Relaxed structures from a DFT study of interstitial H near the interface of amorphous HfO2 on amorphous InGaZnO4

They can include metastable forms and reference structures, such as a clean host or a free molecule. Learned potentials proposed many of the starting structures, and made any amorphous part.

A periodic cell (Ga20HHf40In20O160Zn20, charge -1), relaxed in r2SCAN:
261
Lattice="11 0 0 0 11 0 0 0 26.3517" pbc="T T T"
O 7.856 1.042 0.083
O 6.018 8.391 0.127
In 1.712 9.316 0.21
O 4.349 5.706 0.438
O 5.171 0.086 0.472
Ga 0.863 4.336 0.713
O 3.407 8.258 0.677
In 9.526 2.156 0.887
O 10.37 5.596 0.882
Zn 5.216 2.022 1.002
O 0.198 7.959 1.115
Zn 6.962 7.494 1.597
O 7.612 9.766 1.55
O 7.164 5.421 1.694
In 4.825 9.554 1.812
In 9.685 9.554 1.849
O 0.735 10.289 1.841
In 1.871 1.037 1.887
O 0.74 2.838 1.981
O 1.826 5.354 1.997
Zn 7.252 0.594 2.063
O 3.641 2.147 2.199
Ga 8.982 5.509 2.223
In 3.625 6.59 2.208
O 8.772 7.447 2.307
O 6.601 2.417 2.371
Ga 0.637 6.766 2.465
O 9.247 0.861 2.648
O 9.213 3.663 2.639
O 5.342 7.74 2.796
O 3.191 10.44 2.829
Zn 2.932 3.767 2.897
Zn 6.181 4.207 2.909
O 1.97 7.816 3.137
O 5.831 10.853 3.39
O 4.494 4.864 3.469
O 10.448 5.929 3.64
Ga 1.603 9.609 3.563
Zn 4.219 0.933 3.71
Zn 8.136 2.444 3.839
In 0.09 3.845 3.783
O 10.32 9.291 3.918
O 1.219 0.619 4.085
O 7.655 5.986 4.538
In 9.116 7.599 4.515
In 10.189 0.377 4.587
O 1.977 3.984 4.59
In 5.776 7.181 4.762
Ga 6.833 10.377 4.826
O 3.656 6.793 4.948
O 6.772 3.266 5.034
O 7.287 8.651 4.984
O 8.167 0.674 5.218
O 10.188 2.639 5.194
O 3.737 1.738 5.391
O 2.047 9.424 5.425
In 3.642 4.779 5.552
Ga 7.263 4.806 5.897
In 2.016 0.618 6.077
Zn 5.434 2.15 6.066
Ga 2.981 7.997 6.11
O 5.963 0.092 6.302
O 5.631 5.589 6.32
O 9.918 7.515 6.469
O 10.957 10.749 6.492
O 4.752 8.459 6.674
Zn 0.38 8.805 6.769
Ga 10.638 3.059 6.936
Ga 7.749 0.966 7.074
O 0.074 4.772 7.427
O 8.342 4.886 7.393
O 1.821 7.431 7.403
Ga 4.873 10.129 7.441
O 1.006 1.925 7.59
O 3.27 4.459 7.572
Ga 9.758 6.102 7.59
O 6.485 2.234 7.699
Zn 5.555 6.968 7.712
O 3.134 10.702 7.681
O 9.203 2.164 7.762
O 8.475 10.583 8.048
Zn 1.748 5.603 8.089
In 10.404 0.397 8.45
O 7.2 7.279 8.658
O 0.582 9.533 8.824
In 7.812 3.447 8.932
O 5.769 10.391 8.99
Zn 2.085 2.251 9.111
Ga 4.23 4.503 9.239
O 4.505 6.414 9.22
Ga 2.374 9.967 9.235
O 10.242 6.68 9.331
In 7.568 9.195 9.258
Zn 5.545 1.348 9.421
O 3.981 2.637 9.504
O 3.662 8.88 9.949
O 6.111 4.467 9.973
O 2.388 5.385 10.081
Ga 10.886 8.338 10.077
O 2.179 0.443 10.256
O 7.194 1.936 10.304
O 10.086 0.943 10.416
In 6.334 6.59 10.521
Ga 3.148 7.126 10.498
O 8.996 3.963 10.606
O 9.274 9.064 10.614
Ga 9.617 5.685 10.782
O 1.394 2.716 10.896
O 1.407 7.914 11.038
O 6.487 8.771 11.076
Ga 4.902 9.798 11.111
O 5.092 0.615 11.267
In 8.322 0.611 11.405
Zn 0.67 0.675 11.526
In 3.438 1.794 11.531
Ga 1.724 4.37 11.591
O 8.172 6.457 11.586
Zn 6.793 3.318 11.709
O 4.541 6.737 11.819
O 0.006 5.17 11.869
O 3.545 3.889 12.041
In 9.861 3.23 12.495
O 0.373 10.011 12.55
In 8.596 8.463 12.588
Ga 4.461 5.219 12.82
O 4.184 9.359 12.763
O 8.009 2.164 12.901
Ga 1.086 8.366 12.942
O 6.167 4.508 13.108
O 8.144 10.507 13.103
O 10.952 1.641 13.218
O 2.836 0.998 13.349
O 10.416 7.501 13.26
O 1.995 6.752 13.448
O 1.299 3.964 13.529
Zn 5.49 8.207 13.47
Zn 7.684 5.766 13.635
O 7.199 7.601 13.815
O 9.323 4.668 13.94
Hf 0.245 5.709 14.049
Zn 10.533 10.803 14.03
Zn 3.333 10.287 14.216
Hf 1.661 2.192 14.431
O 4.16 5.543 14.61
Hf 7.655 1.058 14.728
O 1.837 8.894 14.776
O 5.889 2.302 15.102
Hf 2.931 7.144 15.294
O 4.667 8.186 15.274
O 9.259 0.069 15.43
Hf 5.446 4.228 15.421
O 0.916 0.358 15.547
O 3.217 2.748 15.748
O 7.074 5.312 15.716
O 10.243 6.057 15.744
O 8.722 2.529 15.754
O 1.649 5.604 15.84
O 6.366 10.893 15.798
O 0.55 2.83 15.979
O 3.771 10.668 16.08
Hf 8.924 4.582 16.264
Hf 4.724 1.322 16.535
Hf 10.277 1.359 16.672
Hf 5.66 9.168 16.738
Hf 1.181 9.688 16.769
O 7.332 8.176 16.96
O 10.698 8.243 17.115
O 2.286 7.837 17.153
O 5.146 4.245 17.32
H 8.677 6.333 17.322
Hf 1.921 3.384 17.432
Hf 0.455 6.366 17.389
O 10.604 4.338 17.608
O 10.559 10.636 17.797
O 4.974 7.436 17.881
O 5.963 1.502 18.096
O 7.947 4.29 18.058
Hf 6.763 6.191 18.057
Hf 8.929 8.64 18.149
O 3.512 2.238 18.236
O 9.265 1.833 18.341
O 2.285 10.255 18.295
O 1.04 1.988 18.509
O 1.973 5.151 18.526
O 5.081 9.945 18.588
O 7.958 10.336 18.626
Hf 3.509 8.489 19.008
Hf 5.302 3.265 19.164
Hf 9.623 3.646 19.251
O 10.517 6.254 19.302
O 7.947 7.248 19.334
Hf 2.568 0.831 19.636
Hf 9.644 0.289 19.654
O 5.788 5.321 19.653
O 1.655 7.792 19.743
Hf 6.311 0.23 19.778
O 9.974 9.013 19.954
O 6.865 2.538 20.265
Hf 1.269 5.764 20.345
O 4.566 1.268 20.383
O 8.598 4.763 20.541
O 0.548 0.175 20.576
O 2.971 9.942 20.619
O 0.317 4.024 20.662
O 4.249 7.621 20.677
O 9.681 2.117 20.764
O 4.159 3.821 20.757
Hf 9.199 6.651 20.916
O 8.073 0.151 20.968
Hf 0.782 9.141 21.041
O 2.259 2.021 21.326
Hf 4.639 5.721 21.515
O 5.965 9.901 21.493
Hf 0.364 2.245 21.825
Hf 7.516 3.592 21.819
O 0.091 7.003 21.769
O 2.495 5.909 21.931
O 7.938 7.824 21.942
Hf 4.104 2.331 22.288
O 6.452 5.249 22.271
Hf 4.154 9.216 22.253
Hf 7.868 9.779 22.43
O 2.055 8.665 22.611
O 10.06 9.578 22.569
O 3.998 0.227 22.841
O 6.128 2.453 22.934
O 8.867 5.547 22.875
O 5.053 7.398 23.117
O 4.106 4.287 23.18
O 8.699 2.854 23.298
O 0.595 0.815 23.438
Hf 1.506 6.926 23.411
O 0.378 3.396 23.502
Hf 7.199 6.723 23.581
O 8.489 0.099 24.048
O 7.205 8.755 24.154
O 3.239 2.13 24.288
Hf 9.669 4.398 24.359
Hf 10.388 10.42 24.367
O 3.915 9.272 24.535
O 6.099 0.295 24.57
Hf 7.287 1.98 24.596
O 0.058 6.016 24.584
O 2.922 6.321 24.69
Hf 4.102 0.247 24.859
O 5.849 5.81 24.89
O 0.579 8.631 24.881
Hf 1.18 2.069 24.976
Hf 3.978 4.337 25.143
O 8.457 6.363 25.271
Hf 4.54 7.41 25.313
O 8.217 3.597 25.644
O 5.543 3.059 25.742
Hf 7.243 10.012 25.802
O 10.779 0.812 25.917
O 10.731 3.338 25.923
Hf 10.134 7.272 25.858
O 9.281 9.25 25.921
O 2.241 3.689 26.001
O 2.362 0.389 26.11
Zn 6.806 4.807 26.255

A periodic cell (Ga20HHf40In20O160Zn20, charge +1), relaxed in r2SCAN:
261
Lattice="11 0 0 0 11 0 0 0 26.3517" pbc="T T T"
O 7.895 1.054 0.038
O 6.07 8.416 0.08
In 1.721 9.348 0.23
O 4.375 5.734 0.432
O 5.183 0.108 0.471
Ga 0.871 4.36 0.721
O 3.439 8.297 0.668
In 9.539 2.176 0.897
O 10.386 5.629 0.886
Zn 5.231 2.047 0.997
O 0.207 7.998 1.115
O 7.638 9.797 1.519
Zn 6.988 7.53 1.586
O 7.189 5.455 1.678
In 4.841 9.592 1.825
In 1.892 1.067 1.928
In 9.702 9.586 1.868
O 0.747 10.325 1.855
O 0.755 2.862 1.989
O 1.847 5.388 1.99
Zn 7.265 0.613 2.056
O 3.668 2.178 2.213
Ga 9 5.538 2.235
In 3.639 6.628 2.205
O 6.638 2.447 2.338
O 8.792 7.484 2.312
Ga 0.652 6.796 2.465
O 9.232 3.69 2.646
O 9.252 0.884 2.658
O 5.367 7.772 2.777
O 3.207 10.466 2.846
Zn 2.959 3.805 2.899
Zn 6.193 4.233 2.877
O 1.986 7.849 3.133
O 5.859 10.883 3.406
O 4.521 4.913 3.466
O 10.467 5.958 3.644
Ga 1.619 9.636 3.59
Zn 4.238 0.956 3.727
Zn 8.146 2.466 3.834
In 0.109 3.872 3.797
O 10.341 9.317 3.938
O 1.233 0.635 4.114
O 7.676 6 4.524
In 9.133 7.623 4.525
In 10.199 0.404 4.609
O 2.005 4.02 4.591
In 5.799 7.193 4.745
Ga 6.844 10.395 4.854
O 6.783 3.271 5.037
O 3.684 6.843 4.965
O 7.295 8.664 4.996
O 8.179 0.688 5.246
O 10.21 2.659 5.206
O 3.747 1.742 5.411
O 2.075 9.452 5.458
In 3.661 4.824 5.556
Ga 7.278 4.819 5.879
In 2.033 0.638 6.112
Zn 5.439 2.172 6.073
Ga 3.011 8.028 6.15
O 5.655 5.612 6.32
O 5.987 0.092 6.353
O 9.925 7.541 6.489
O 10.968 10.769 6.518
O 4.766 8.479 6.749
Zn 0.399 8.828 6.767
Ga 10.641 3.074 6.951
Ga 7.744 0.987 7.097
O 0.085 4.785 7.444
O 8.348 4.907 7.386
O 1.827 7.457 7.424
Ga 4.897 10.148 7.502
O 1.001 1.943 7.632
O 3.296 4.51 7.585
Ga 9.77 6.113 7.59
O 6.463 2.254 7.718
Zn 5.579 6.963 7.73
O 3.168 10.755 7.744
O 9.198 2.187 7.781
Zn 1.758 5.627 8.085
O 8.468 10.615 8.1
In 10.407 0.419 8.467
O 7.218 7.257 8.713
In 7.8 3.487 8.915
O 0.624 9.572 8.853
O 5.771 10.396 9.085
Zn 2.004 2.308 9.196
Ga 4.207 4.543 9.264
O 4.522 6.463 9.265
O 10.249 6.682 9.346
In 7.582 9.182 9.265
Ga 2.404 10.027 9.286
Zn 5.498 1.402 9.444
O 3.92 2.683 9.575
O 6.101 4.487 9.999
Ga 10.935 8.333 10.046
O 2.422 5.411 10.109
O 3.657 8.933 10.059
O 2.138 0.487 10.33
O 7.184 1.969 10.271
O 10.082 0.954 10.451
Ga 3.178 7.154 10.547
O 8.985 4.016 10.613
In 6.328 6.594 10.563
O 9.306 9.03 10.577
Ga 9.638 5.721 10.813
O 1.278 2.793 10.961
O 1.41 7.907 11.079
O 6.538 8.746 11.146
Ga 4.977 9.84 11.13
O 5.073 0.678 11.318
In 8.279 0.632 11.363
Zn 0.633 0.539 11.588
In 3.389 1.834 11.59
Ga 1.731 4.434 11.624
Zn 6.769 3.312 11.69
O 8.189 6.47 11.71
O 0.031 5.235 11.903
O 4.569 6.761 11.896
O 3.501 3.915 12.141
In 9.964 3.177 12.348
In 8.694 8.47 12.536
O 0.205 9.886 12.577
O 4.337 9.447 12.841
O 7.929 2.132 12.889
Ga 4.462 5.232 12.881
Ga 1.073 8.294 12.968
O 8.02 10.444 13.008
O 6.193 4.523 13.1
O 10.788 1.513 13.205
O 2.633 0.997 13.332
O 2.053 6.673 13.437
O 10.404 7.451 13.386
O 1.202 3.881 13.59
Zn 7.841 5.618 13.591
Zn 5.573 8.319 13.642
O 9.467 4.516 13.944
O 7.344 7.596 14.009
Zn 10.266 10.709 13.989
Hf 0.278 5.684 14.128
Zn 3.317 10.334 14.168
Hf 1.419 2.098 14.482
Hf 7.374 0.974 14.605
O 4.301 5.529 14.71
O 1.902 8.851 14.704
H 7.532 7.692 14.986
O 5.612 2.254 15.066
Hf 3.053 7.16 15.275
Hf 5.688 4.228 15.395
O 4.803 8.213 15.431
O 8.903 10.864 15.368
O 0.609 0.289 15.527
O 7.394 5.151 15.556
O 8.383 2.339 15.72
O 6.025 10.827 15.701
O 1.685 5.678 15.817
O 2.854 2.606 15.868
O 0.054 2.777 15.929
O 10.22 5.982 15.889
O 3.259 10.756 16.068
Hf 9.211 4.242 16.165
Hf 4.495 1.243 16.537
Hf 9.931 1.149 16.561
O 7.581 7.897 16.738
Hf 1.329 9.723 16.684
Hf 5.99 9.139 16.962
O 2.444 7.858 17.136
O 10.823 8.25 17.077
O 5.422 4.34 17.331
Hf 0.611 6.402 17.428
Hf 1.746 3.32 17.505
O 10.884 4.325 17.663
O 10.297 10.575 17.8
O 8.307 4.604 17.921
O 5.866 1.518 18.013
O 5.2 7.513 18.022
Hf 9.024 8.71 18.074
Hf 6.749 6.088 18.157
O 9.292 1.945 18.311
O 3.459 2.279 18.279
O 7.511 10.066 18.27
O 2.118 10.257 18.381
O 2.112 5.13 18.548
O 4.891 10.067 18.5
O 0.984 1.927 18.66
Hf 3.53 8.519 19.023
Hf 5.222 3.236 19.16
O 8.133 7.185 19.169
Hf 9.8 3.745 19.29
O 10.587 6.165 19.297
Hf 6.279 0.262 19.686
Hf 9.833 0.41 19.663
Hf 2.577 0.825 19.698
O 5.846 5.295 19.709
O 1.666 7.767 19.68
O 9.988 9.047 19.895
O 6.841 2.52 20.174
O 4.568 1.288 20.373
Hf 1.377 5.769 20.36
O 8.62 4.77 20.51
O 3.001 9.926 20.613
O 8.137 0.057 20.677
O 0.589 0.18 20.659
O 0.396 4.051 20.702
O 4.256 7.608 20.67
O 9.726 2.175 20.773
O 4.165 3.846 20.79
Hf 9.255 6.664 20.904
Hf 0.802 9.109 21.033
O 2.281 2.031 21.364
O 5.99 9.961 21.428
Hf 4.658 5.738 21.598
O 0.147 7.05 21.732
Hf 7.511 3.578 21.751
O 7.917 7.838 21.824
Hf 0.402 2.279 21.892
O 2.53 5.932 21.98
Hf 4.126 2.349 22.324
O 6.503 5.238 22.284
Hf 4.189 9.239 22.264
Hf 7.909 9.79 22.324
O 10.085 9.586 22.518
O 2.088 8.689 22.594
O 4.025 0.24 22.837
O 8.949 5.646 22.838
O 6.158 2.437 22.877
O 5.092 7.411 23.096
O 8.71 2.925 23.248
O 4.149 4.306 23.211
O 0.618 0.842 23.451
O 0.413 3.433 23.529
Hf 1.529 6.97 23.452
Hf 7.248 6.753 23.557
O 8.513 0.154 23.937
O 7.279 8.797 24.065
O 3.26 2.138 24.293
Hf 10.387 10.443 24.345
Hf 9.684 4.442 24.351
O 3.958 9.285 24.509
O 6.118 0.324 24.569
Hf 7.318 2.003 24.572
O 0.087 6.042 24.592
O 2.949 6.352 24.694
Hf 4.121 0.26 24.871
O 5.897 5.861 24.882
O 0.608 8.65 24.87
Hf 1.2 2.075 25.015
Hf 3.997 4.361 25.18
O 8.493 6.366 25.242
Hf 4.575 7.432 25.321
O 8.234 3.618 25.609
O 5.564 3.084 25.73
Hf 7.271 10.032 25.769
O 10.783 0.814 25.904
O 10.738 3.358 25.928
Hf 10.154 7.303 25.858
O 9.294 9.274 25.872
O 2.258 3.704 26.015
O 2.379 0.414 26.118
Zn 6.847 4.84 26.238

A periodic cell (Ga20HHf40In20O160Zn20, charge -1), relaxed in r2SCAN:
261
Lattice="11 0 0 0 11 0 0 0 26.3517" pbc="T T T"
O 7.922 1.081 0.046
O 6.072 8.415 0.088
In 1.734 9.342 0.23
O 4.364 5.737 0.444
O 5.21 0.1 0.469
Ga 0.837 4.354 0.721
O 3.443 8.291 0.679
In 9.593 2.125 0.945
O 10.355 5.606 0.856
Zn 5.253 2.04 1.021
O 0.214 7.976 1.119
O 7.64 9.794 1.517
Zn 6.987 7.508 1.584
O 7.18 5.429 1.698
In 4.855 9.579 1.822
O 0.758 10.3 1.849
In 1.894 1.045 1.933
In 9.704 9.572 1.874
O 0.73 2.834 1.974
O 1.832 5.376 1.977
Zn 7.293 0.611 2.064
O 3.665 2.153 2.198
Ga 8.995 5.512 2.224
In 3.646 6.606 2.242
O 8.792 7.463 2.296
O 6.657 2.422 2.363
Ga 0.657 6.785 2.471
O 9.295 0.808 2.645
O 9.228 3.658 2.649
O 5.378 7.756 2.779
O 3.216 10.448 2.842
Zn 2.954 3.784 2.864
Zn 6.235 4.2 2.952
O 1.993 7.834 3.124
O 4.521 4.858 3.438
O 5.855 10.866 3.365
O 10.463 5.931 3.622
Ga 1.627 9.619 3.588
Zn 4.246 0.942 3.731
In 0.1 3.847 3.808
Zn 8.174 2.444 3.905
O 10.361 9.272 3.929
O 1.239 0.61 4.103
O 1.999 3.997 4.545
O 7.687 5.967 4.54
In 9.139 7.588 4.525
In 10.208 0.352 4.622
In 5.807 7.185 4.756
Ga 6.855 10.38 4.802
O 3.682 6.787 4.892
O 7.316 8.654 4.942
O 6.754 3.272 5.03
O 8.175 0.681 5.2
O 10.158 2.607 5.167
O 3.74 1.759 5.387
O 2.079 9.409 5.44
In 3.673 4.769 5.524
Ga 7.275 4.793 5.913
In 2.039 0.612 6.111
Zn 5.428 2.143 6.106
Ga 3.01 7.961 6.097
O 5.96 0.089 6.253
O 5.652 5.604 6.297
O 9.931 7.474 6.473
O 10.983 10.74 6.505
O 4.784 8.434 6.642
Zn 0.406 8.779 6.745
Ga 10.608 2.987 6.93
Ga 7.739 0.907 7.089
O 0.094 4.715 7.269
O 1.832 7.34 7.34
O 8.341 4.814 7.412
Ga 4.924 10.1 7.426
O 3.307 4.396 7.522
Ga 9.773 6.014 7.546
O 1.008 1.915 7.577
O 6.485 2.183 7.727
Zn 5.622 6.967 7.709
O 3.205 10.719 7.685
O 9.192 2.11 7.788
O 8.509 10.476 7.931
Zn 1.75 5.51 8.023
In 10.378 0.311 8.508
O 7.235 7.242 8.698
O 0.685 9.472 8.743
O 5.87 10.377 8.925
In 7.799 3.355 8.997
Zn 2.039 2.286 9.118
O 4.508 6.395 9.146
Ga 4.231 4.492 9.218
Ga 2.433 10.007 9.24
O 10.355 6.468 9.278
In 7.613 9.181 9.276
Zn 5.494 1.287 9.456
O 3.942 2.65 9.541
Ga 0.025 8.159 9.88
O 6.115 4.46 9.985
O 2.408 5.319 10.01
O 3.674 8.873 9.961
O 2.038 0.479 10.2
O 9.895 0.846 10.447
O 7.112 1.875 10.414
Ga 3.184 7.073 10.421
O 9.413 8.807 10.387
In 6.34 6.583 10.547
O 8.958 3.997 10.653
Ga 9.633 5.707 10.822
O 1.323 2.75 10.918
O 1.457 7.81 10.98
O 4.816 0.505 11.146
O 6.479 8.735 11.096
Ga 4.855 9.688 11.241
Zn 0.523 0.619 11.458
In 3.317 1.825 11.542
In 8.082 0.411 11.646
Ga 1.717 4.406 11.58
Zn 6.728 3.3 11.728
O 8.213 6.512 11.7
O 4.528 6.674 11.729
O 0.043 5.215 11.901
O 3.488 3.927 12.135
In 9.801 3.179 12.445
In 8.829 8.628 12.462
O 0.565 10.007 12.586
Ga 4.433 5.278 12.868
Ga 1.202 8.317 12.861
O 4.111 9.254 12.889
O 7.942 2.147 12.963
O 6.185 4.561 13.12
O 10.83 1.575 13.179
O 10.524 7.51 13.299
O 6.635 10.771 13.27
O 2.732 1.135 13.405
O 2.139 6.745 13.426
O 1.234 3.948 13.63
Zn 7.807 5.785 13.583
Zn 5.817 9.059 13.844
Zn 10.324 10.707 13.868
O 9.452 4.631 13.958
O 7.424 7.771 13.985
Hf 0.33 5.767 14.101
Zn 3.19 10.39 14.124
Hf 1.408 2.161 14.478
Hf 7.148 1.06 14.68
O 4.331 5.629 14.704
O 1.882 8.888 14.784
H 7.666 7.827 14.937
O 8.846 10.99 15.149
O 5.493 2.361 15.152
Hf 3.133 7.302 15.26
Hf 5.696 4.339 15.406
O 0.549 0.323 15.499
O 4.887 8.385 15.481
O 7.393 5.286 15.571
O 8.341 2.485 15.768
O 1.743 5.818 15.801
O 2.789 2.662 15.94
O 10.273 6.065 15.869
O 0.026 2.809 15.951
O 5.958 10.956 15.97
Hf 9.203 4.332 16.138
O 3.192 10.844 16.071
Hf 9.845 1.199 16.465
Hf 4.42 1.313 16.613
Hf 1.325 9.802 16.677
O 7.588 7.944 16.838
O 10.835 8.313 17.121
Hf 5.995 9.194 17.067
O 2.484 7.939 17.173
O 5.434 4.438 17.357
Hf 0.647 6.472 17.394
Hf 1.707 3.358 17.545
O 10.884 4.404 17.657
O 10.232 10.642 17.75
O 8.313 4.689 17.922
O 5.837 1.608 18.093
O 5.186 7.574 18.08
Hf 9.043 8.761 18.115
Hf 6.763 6.159 18.168
O 9.283 1.994 18.286
O 3.435 2.343 18.344
O 7.534 10.139 18.349
O 2.102 10.338 18.408
O 2.11 5.183 18.562
O 4.88 10.132 18.595
O 0.956 2.004 18.751
Hf 3.503 8.587 19.044
Hf 5.222 3.322 19.182
O 8.132 7.244 19.232
Hf 9.784 3.781 19.257
O 10.587 6.244 19.303
Hf 9.818 0.471 19.636
Hf 6.276 0.345 19.732
Hf 2.556 0.882 19.747
O 5.831 5.374 19.733
O 1.658 7.832 19.724
O 10 9.152 19.911
O 6.827 2.597 20.223
O 4.555 1.337 20.438
Hf 1.36 5.822 20.355
O 8.602 4.8 20.488
O 8.143 0.128 20.725
O 0.561 0.249 20.687
O 0.364 4.116 20.723
O 4.243 7.676 20.704
O 2.962 9.985 20.662
O 9.703 2.236 20.755
O 4.151 3.9 20.809
Hf 9.255 6.667 20.91
Hf 0.792 9.176 21.068
O 2.267 2.09 21.419
O 5.998 9.999 21.471
Hf 4.653 5.789 21.598
Hf 7.549 3.631 21.788
O 0.13 7.086 21.758
Hf 0.37 2.33 21.893
O 7.951 7.858 21.866
O 2.523 5.97 21.979
Hf 4.129 2.396 22.34
O 6.489 5.274 22.294
Hf 4.184 9.274 22.283
Hf 7.915 9.819 22.334
O 10.103 9.604 22.543
O 2.084 8.721 22.628
O 8.915 5.595 22.835
O 4.022 0.277 22.863
O 6.176 2.494 22.913
O 5.088 7.438 23.116
O 8.768 2.894 23.244
O 4.142 4.343 23.227
Hf 1.52 6.99 23.449
O 0.598 0.872 23.457
O 0.429 3.463 23.547
Hf 7.235 6.775 23.574
O 8.522 0.165 23.955
O 7.263 8.829 24.076
O 3.267 2.174 24.322
Hf 9.68 4.453 24.362
Hf 10.395 10.453 24.363
O 3.968 9.311 24.529
O 6.129 0.356 24.576
Hf 7.354 2.014 24.567
O 0.076 6.057 24.589
O 2.934 6.373 24.707
Hf 4.134 0.288 24.887
O 5.888 5.88 24.9
O 0.607 8.662 24.884
Hf 1.2 2.084 25.015
Hf 3.974 4.37 25.191
O 8.488 6.42 25.227
Hf 4.566 7.441 25.332
O 8.179 3.679 25.548
O 5.536 3.106 25.773
Hf 7.265 10.048 25.778
O 10.816 0.797 25.927
O 10.702 3.332 25.93
Hf 10.15 7.315 25.861
O 9.296 9.288 25.882
O 2.224 3.725 26.014
O 2.393 0.417 26.124
Zn 6.773 4.815 26.272
